Relaxed structures: Sr2IrCuO6

Films of Sr2IrCuO6 with (100) faces were cut to different thicknesses. Each has the bulk's composition, and bare surfaces. The in-plane lattice was held at the bulk's, and all atoms relaxed.

The (100) surface of Sr2IrCuO6 (I4/m), 5.3 Å film, spin-polarized, not the ground state, relaxed in r2SCAN:
20
Lattice="8.4041 0 0 0 5.3923 0 0 0 17.6711" pbc="T T F"
O 0 3.894 6.137
O 4.202 1.158 6.638
Sr 2.221 0.029 7.297
Sr 6.183 0.029 7.297
O 0 1.045 7.49
Cu 4.202 2.648 7.602
Ir 0 2.867 7.553
O 1.988 2.7 7.838
O 6.416 2.7 7.838
O 4.202 4.343 8.471
O 0 3.745 9.2
O 2.214 5.388 9.833
O 6.19 5.388 9.833
Cu 0 0.048 10.069
Ir 4.202 5.222 10.118
O 4.202 1.651 10.181
Sr 1.981 2.668 10.374
Sr 6.423 2.668 10.374
O 0 1.538 11.033
O 4.202 4.195 11.534

The (100) surface of Sr2IrCuO6 (I4/m), 5.3 Å film, spin-polarized, not the ground state, relaxed in PBEsol:
20
Lattice="8.5637 0 0 0 5.3119 0 0 0 17.6711" pbc="T T F"
O 0 3.825 6.108
O 4.282 1.195 6.671
Sr 2.259 0.09 7.336
Sr 6.305 0.09 7.336
Ir 0 2.851 7.562
Cu 4.282 2.558 7.815
O 1.907 2.653 7.865
O 6.656 2.653 7.865
O 0 0.98 8.011
O 4.282 4.352 8.356
O 0 3.616 9.315
O 4.282 1.676 9.66
O 2.375 0.003 9.806
O 6.189 0.003 9.806
Cu 0 0.098 9.856
Ir 4.282 5.117 10.109
Sr 2.023 2.566 10.335
Sr 6.541 2.566 10.335
O 0 1.461 11
O 4.282 4.143 11.564

The (100) surface of Sr2IrCuO6 (I4/m), 8.0 Å film, spin-polarized, not the ground state, relaxed in r2SCAN:
30
Lattice="8.4041 0 0 0 5.3923 0 0 0 20.3275" pbc="T T F"
O 4.202 1.219 6.436
O 0 4.338 6.472
Sr 2.216 0.125 7.364
Sr 6.188 0.125 7.364
Cu 4.202 2.664 7.501
O 1.913 2.786 7.539
O 6.491 2.786 7.539
Ir 0 2.905 7.624
O 0 1.087 8.334
O 4.202 4.369 8.468
O 4.202 1.636 9.169
O 0 3.727 9.287
Cu 0 0 10.164
O 2.256 0 10.164
Ir 4.202 0 10.164
O 6.149 0 10.164
Sr 2.189 2.696 10.164
Sr 6.215 2.696 10.164
O 0 1.665 11.04
O 4.202 3.757 11.158
O 4.202 1.023 11.859
O 0 4.305 11.994
Ir 0 2.487 12.703
O 1.913 2.606 12.789
O 6.491 2.606 12.789
Cu 4.202 2.728 12.827
Sr 2.216 5.267 12.964
Sr 6.188 5.267 12.964
O 0 1.055 13.855
O 4.202 4.174 13.892

The (100) surface of Sr2IrCuO6 (I4/m), 8.0 Å film, spin-polarized, not the ground state, relaxed in PBEsol (doubtful):
30
Lattice="8.5637 0 0 0 5.3119 0 0 0 20.3275" pbc="T T F"
O 0 4.218 6.444
O 4.282 1.2 6.547
Sr 2.248 0.105 7.381
Sr 6.316 0.105 7.381
Cu 4.282 2.611 7.626
O 1.914 2.689 7.591
O 6.649 2.689 7.591
Ir 0 2.848 7.653
O 0 1.025 8.311
O 4.282 4.354 8.429
O 4.282 1.675 9.268
O 0 3.663 9.314
Cu 0 0 10.164
O 2.313 0 10.164
Ir 4.282 0 10.164
O 6.251 0 10.164
Sr 2.183 2.656 10.164
Sr 6.381 2.656 10.164
O 0 1.649 11.014
O 4.282 3.637 11.06
O 4.282 0.958 11.898
O 0 4.287 12.017
Ir 0 2.464 12.674
O 1.914 2.623 12.736
O 6.649 2.623 12.736
Cu 4.282 2.7 12.702
Sr 2.248 5.206 12.946
Sr 6.316 5.206 12.946
O 4.282 4.112 13.781
O 0 1.094 13.883

The (100) surface of Sr2IrCuO6 (I4/m), 10.6 Å film, spin-polarized, not the ground state, relaxed in r2SCAN:
40
Lattice="8.4041 0 0 0 5.3923 0 0 0 22.9839" pbc="T T F"
O 0 4.332 6.44
O 4.202 1.211 6.457
Sr 2.212 0.12 7.333
Sr 6.192 0.12 7.333
O 1.893 2.75 7.533
O 6.511 2.75 7.533
Cu 4.202 2.619 7.553
Ir 0 2.935 7.633
O 0 1.114 8.374
O 4.202 4.351 8.42
O 4.202 1.637 9.198
O 0 3.781 9.27
Cu 0 0.126 10.093
O 2.267 5.354 10.081
Ir 4.202 5.351 10.11
O 6.137 5.354 10.081
Sr 2.137 2.701 10.212
Sr 6.267 2.701 10.212
O 0 1.706 11.201
O 4.202 3.749 11.202
O 4.202 0.99 11.783
O 0 4.34 11.782
Sr 2.065 5.387 12.771
Sr 6.339 5.387 12.771
Cu 4.202 2.57 12.891
Ir 0 2.738 12.874
O 1.935 2.735 12.903
O 6.469 2.735 12.903
O 4.202 4.307 13.714
O 0 1.059 13.786
O 4.202 1.582 14.61
O 0 3.738 14.564
Cu 0 0.077 15.431
Ir 4.202 5.153 15.351
O 2.309 5.339 15.45
O 6.095 5.339 15.45
Sr 1.99 2.576 15.651
Sr 6.414 2.576 15.651
O 0 1.485 16.527
O 4.202 3.757 16.544

The (100) surface of Sr2IrCuO6 (I4/m), 10.6 Å film, spin-polarized, not the ground state, relaxed in PBEsol:
40
Lattice="8.5637 0 0 0 5.3119 0 0 0 22.9839" pbc="T T F"
O 0 4.237 6.463
O 4.282 1.176 6.553
Sr 2.247 0.114 7.382
Sr 6.316 0.114 7.382
Cu 4.282 2.593 7.625
O 1.908 2.697 7.624
O 6.655 2.697 7.624
Ir 0 2.879 7.684
O 0 1.067 8.337
O 4.282 4.324 8.411
O 4.282 1.684 9.281
O 0 3.748 9.308
Cu 0 0.148 10.097
O 2.326 5.297 10.067
Ir 4.282 5.287 10.103
O 6.238 5.297 10.067
Sr 2.163 2.683 10.245
Sr 6.401 2.683 10.245
O 0 1.718 11.169
O 4.282 3.697 11.191
O 4.282 0.938 11.815
O 0 4.271 11.793
Sr 2.119 5.285 12.739
Sr 6.445 5.285 12.739
Cu 4.282 2.508 12.887
Ir 0 2.681 12.88
O 1.956 2.671 12.917
O 6.608 2.671 12.917
O 0 0.972 13.703
O 4.282 4.22 13.676
O 4.282 1.589 14.647
O 0 3.644 14.573
Ir 4.282 5.089 15.3
Cu 0 0.062 15.359
O 2.373 5.271 15.36
O 6.19 5.271 15.36
Sr 2.034 2.542 15.601
Sr 6.529 2.542 15.601
O 0 1.48 16.43
O 4.282 3.731 16.521
